Relaxed structures: C2/m NbAs2(20-1) on I41/a HfGeO4(001)

4 cells of NbAs2(20-1) on 4 of HfGeO4(001), with [010] along [110]; the film is strained by +0.6% and −0.1% in the plane and +0.0% along its normal. The learned potential PET-MAD placed the film on the substrate, for up to three pairs of terminations. DFT then relaxed up to 6 Å on each side of the interface, with the rest of the substrate held and the rest of the film rigid, and the same atoms of each slab alone.

The interface (48 As, 28 Ge, 28 Hf, 24 Nb and 112 O atoms), relaxed in r2SCAN+rVV10:
240
Lattice="4.8456 4.8456 0 -9.6912 9.6912 0 0 0 44.8" pbc="T T F"
O 1.048 1.24 6.842
O -1.05 3.604 6.842
O -3.797 6.085 6.842
O 1.048 6.085 6.842
O -5.896 8.45 6.842
O -1.05 8.45 6.842
O -3.797 10.931 6.842
O -5.896 13.295 6.842
Ge 0 4.843 7.561
Ge -4.845 9.689 7.561
Ge 0 9.689 7.561
Ge -4.845 14.535 7.561
Hf 2.422 2.421 7.818
Hf -2.424 7.267 7.818
Hf 2.422 7.267 7.818
Hf -2.424 12.113 7.818
O -3.602 3.966 8.511
O 1.244 3.966 8.511
O -1.242 5.724 8.511
O 3.603 5.724 8.511
O -8.447 8.812 8.511
O -3.602 8.812 8.511
O -6.088 10.57 8.511
O -1.242 10.57 8.511
O 1.32 1.579 9.534
O -1.321 3.266 9.534
O -3.525 6.425 9.534
O 1.32 6.425 9.534
O -6.167 8.111 9.534
O -1.321 8.111 9.534
O -3.525 11.271 9.534
O -6.167 12.957 9.534
Ge 0 2.422 10.35
Hf -2.423 4.844 10.345
Hf 2.423 4.844 10.345
Ge -4.846 7.268 10.35
Ge 0 7.268 10.35
Hf -7.268 9.69 10.345
Hf -2.423 9.69 10.345
Ge -4.846 12.114 10.35
O -0.841 1.115 11.201
O 0.842 3.731 11.2
O -5.686 5.961 11.201
O -0.841 5.961 11.201
O -4.003 8.576 11.2
O 0.842 8.576 11.2
O -5.686 10.806 11.201
O -4.003 13.422 11.2
O -1.584 3.724 12.115
O 3.261 3.724 12.115
O -3.261 5.968 12.115
O 1.584 5.968 12.115
O -6.43 8.569 12.115
O -1.584 8.569 12.115
O -8.107 10.813 12.115
O -3.261 10.813 12.115
Hf 0 0 12.978
Ge -2.423 2.423 12.978
Ge 2.423 2.423 12.978
Hf -4.846 4.846 12.978
Hf 0 4.846 12.978
Ge -7.268 7.268 12.978
Ge -2.423 7.268 12.978
Hf -4.846 9.691 12.978
O -1.122 1.584 13.841
O 1.122 3.261 13.841
O -5.968 6.43 13.841
O -1.122 6.43 13.841
O -3.724 8.107 13.841
O 1.122 8.107 13.841
O -5.967 11.275 13.841
O -3.724 12.953 13.841
O -1.122 4.007 14.728
O 3.724 4.007 14.728
O -3.724 5.684 14.728
O 1.122 5.684 14.728
O -5.967 8.853 14.728
O -1.122 8.853 14.728
O -8.569 10.53 14.728
O -3.724 10.53 14.728
Hf 0 2.423 15.591
Ge -2.423 4.846 15.591
Ge 2.423 4.846 15.591
Hf -4.846 7.268 15.591
Hf 0 7.268 15.591
Ge -7.268 9.691 15.591
Ge -2.423 9.691 15.591
Hf -4.846 12.114 15.591
O -3.261 3.545 16.454
O 1.584 3.545 16.454
O -1.584 6.147 16.454
O 3.261 6.147 16.454
O -8.107 8.39 16.454
O -3.261 8.39 16.454
O -6.43 10.992 16.454
O -1.584 10.992 16.454
O 0.839 1.301 17.341
O -0.839 3.545 17.341
O -4.007 6.147 17.341
O 0.839 6.147 17.341
O -5.684 8.39 17.341
O -0.839 8.39 17.341
O -4.007 10.992 17.341
O -5.684 13.236 17.341
Ge 0 0 18.204
Hf -2.423 2.423 18.204
Hf 2.423 2.423 18.204
Ge -4.846 4.846 18.204
Ge 0 4.846 18.204
Hf -7.268 7.268 18.204
Hf -2.423 7.268 18.204
Ge -4.846 9.691 18.204
O 3.528 5.675 19.041
O -8.381 8.852 19.047
O -3.55 4.012 19.073
O 1.295 4.003 19.052
O -1.295 5.682 19.073
O -3.548 8.851 19.068
O -6.125 10.537 19.087
O -1.3 10.528 19.066
O 1.295 1.565 19.948
O -1.323 3.253 19.98
O -3.546 6.434 19.954
O 1.289 6.414 19.98
O -6.142 8.117 19.986
O -1.295 8.115 19.969
O -3.546 11.255 19.992
O -6.16 12.939 19.963
Ge -0.018 2.385 20.812
Hf 2.379 4.819 20.83
Hf -2.41 4.85 20.818
Ge -4.808 7.327 20.833
Ge -0.004 7.262 20.826
Hf -7.278 9.67 20.84
Ge -4.878 12.064 20.817
Hf -2.393 9.722 20.851
O -0.895 1.078 21.594
O 0.769 3.736 21.628
O -3.994 13.369 21.602
O -5.678 6.042 21.675
O -0.828 5.958 21.692
O 0.884 8.532 21.681
O -4.011 8.655 21.685
O -5.691 10.786 21.731
O -3.218 6.097 22.489
O -1.553 8.601 22.538
O -8.175 10.79 22.52
O 3.241 3.595 22.572
O -1.625 3.646 22.811
O 1.6 5.946 22.768
O -6.438 8.492 22.82
O -3.309 10.94 22.856
Hf -4.86 14.409 23.248
Hf -4.736 4.905 23.256
Hf -0.055 4.827 23.431
Ge -2.392 7.349 23.45
Ge 2.308 2.378 23.485
Hf -4.864 9.737 23.492
Ge 2.563 7.092 23.811
Ge -7.272 7.303 23.944
O 1.035 3.329 24.168
O -0.848 1.308 24.27
O -3.744 8.114 24.283
O -1.042 6.707 24.387
O -1.21 10.646 24.487
O -6.363 10.995 24.457
O -4.028 13.112 24.493
O -3.536 4.659 24.749
As -0.675 4.565 26.133
As 2.74 3.79 26.243
As 1.71 7.075 26.154
As -6.671 8.236 26.199
As -4.179 10.596 26.161
As -1.115 9.871 26.314
As 0.285 1.343 26.543
As -3.506 7.408 26.481
Nb -0.906 7.151 26.718
Nb -3.323 4.788 26.765
Nb -6.77 10.896 26.781
Nb -4.402 13.223 26.848
Nb -1.284 2.813 27.983
Nb 1.16 5.201 27.963
Nb -2.47 11.277 28.04
Nb -4.888 8.879 28.057
As 1.438 2.642 28.516
As 3.771 4.972 28.515
As -2.262 8.644 28.548
As -4.719 6.217 28.578
As 0.933 7.82 28.723
As -1.45 5.4 28.762
As -7.502 9.065 28.772
As -5.084 11.489 28.796
As -1.444 2.987 30.7
As 0.965 5.412 30.686
As -5.07 9.046 30.732
As -2.649 11.464 30.724
As 1.836 2.124 30.915
As 4.258 4.547 30.915
As -4.221 5.758 30.915
As -1.798 8.181 30.915
Nb -1.626 5.588 31.514
Nb 0.797 8.011 31.514
Nb -7.683 9.223 31.514
Nb -5.261 11.646 31.514
Nb 0.377 3.594 32.617
Nb 2.8 6.017 32.617
Nb -5.68 7.229 32.617
Nb -3.257 9.652 32.617
As 0.549 1 33.216
As 2.971 3.423 33.216
As -3.086 7.057 33.216
As -0.663 9.48 33.216
As -2.231 3.777 33.434
As 0.192 6.2 33.434
As -5.865 9.834 33.434
As -3.442 12.257 33.434
As 0.206 3.771 35.323
As 2.629 6.194 35.323
As -5.851 7.406 35.323
As -3.428 9.828 35.323
As -2.595 6.571 35.563
As -0.172 8.994 35.563
As -8.652 10.206 35.563
As -6.229 12.628 35.563
Nb -2.418 3.974 36.138
Nb 0.004 6.397 36.138
Nb -6.052 10.031 36.138
Nb -3.63 12.454 36.138
Nb -0.403 1.961 37.231
Nb 2.02 4.383 37.231
Nb -4.037 8.018 37.231
Nb -1.615 10.44 37.231
As -3.897 5.462 37.83
As -1.475 7.885 37.83
As -7.532 11.519 37.83
As -5.109 13.941 37.83
As -0.532 4.512 38.009
As 1.891 6.935 38.009
As -6.589 8.146 38.009
As -4.166 10.569 38.009

The strained slab of C2/m NbAs2(20-1) alone (48 As and 24 Nb atoms), relaxed in r2SCAN+rVV10:
72
Lattice="4.8456 4.8456 0 -9.6912 9.6912 0 0 0 25.6" pbc="T T F"
As -0.734 4.604 6.847
As 1.688 7.027 6.847
As -6.791 8.238 6.847
As -4.369 10.661 6.847
As 0.198 1.248 6.967
As 2.621 3.671 6.968
As -3.436 7.305 6.968
As -1.013 9.728 6.968
Nb -3.302 4.749 7.63
Nb -0.879 7.172 7.63
Nb -6.936 10.806 7.63
Nb -4.514 13.229 7.63
Nb -1.308 2.755 8.732
Nb 1.114 5.178 8.732
Nb -4.943 8.812 8.732
Nb -2.52 11.235 8.732
As 1.292 2.578 9.26
As 3.715 5.001 9.26
As -4.765 6.212 9.26
As -2.342 8.635 9.26
As -1.484 5.353 9.524
As 0.939 7.776 9.524
As -7.54 8.988 9.524
As -5.118 11.411 9.524
As -1.497 2.947 11.437
As 0.926 5.37 11.437
As -5.131 9.004 11.437
As -2.708 11.427 11.437
As 1.786 2.081 11.657
As 4.209 4.504 11.657
As -4.271 5.715 11.657
As -1.848 8.138 11.657
Nb -1.676 5.545 12.255
Nb 0.747 7.968 12.255
Nb -7.733 9.18 12.255
Nb -5.31 11.602 12.255
Nb 0.328 3.551 13.359
Nb 2.751 5.974 13.359
Nb -5.729 7.186 13.359
Nb -3.306 9.608 13.359
As 0.499 0.957 13.957
As 2.922 3.38 13.957
As -3.135 7.014 13.957
As -0.712 9.437 13.957
As -2.28 3.734 14.175
As 0.143 6.157 14.175
As -5.914 9.791 14.175
As -3.491 12.214 14.175
As 0.157 3.728 16.064
As 2.58 6.151 16.064
As -5.9 7.363 16.064
As -3.477 9.785 16.064
As -2.644 6.528 16.304
As -0.221 8.951 16.304
As -8.701 10.163 16.304
As -6.278 12.585 16.304
Nb -2.468 3.931 16.879
Nb -0.045 6.354 16.879
Nb -6.102 9.988 16.879
Nb -3.679 12.411 16.879
Nb -0.453 1.918 17.972
Nb 1.97 4.34 17.972
Nb -4.087 7.975 17.972
Nb -1.664 10.397 17.972
As -3.947 5.419 18.571
As -1.524 7.841 18.571
As -7.581 11.476 18.571
As -5.158 13.898 18.571
As -0.581 4.469 18.751
As 1.841 6.892 18.751
As -6.638 8.103 18.751
As -4.215 10.526 18.751
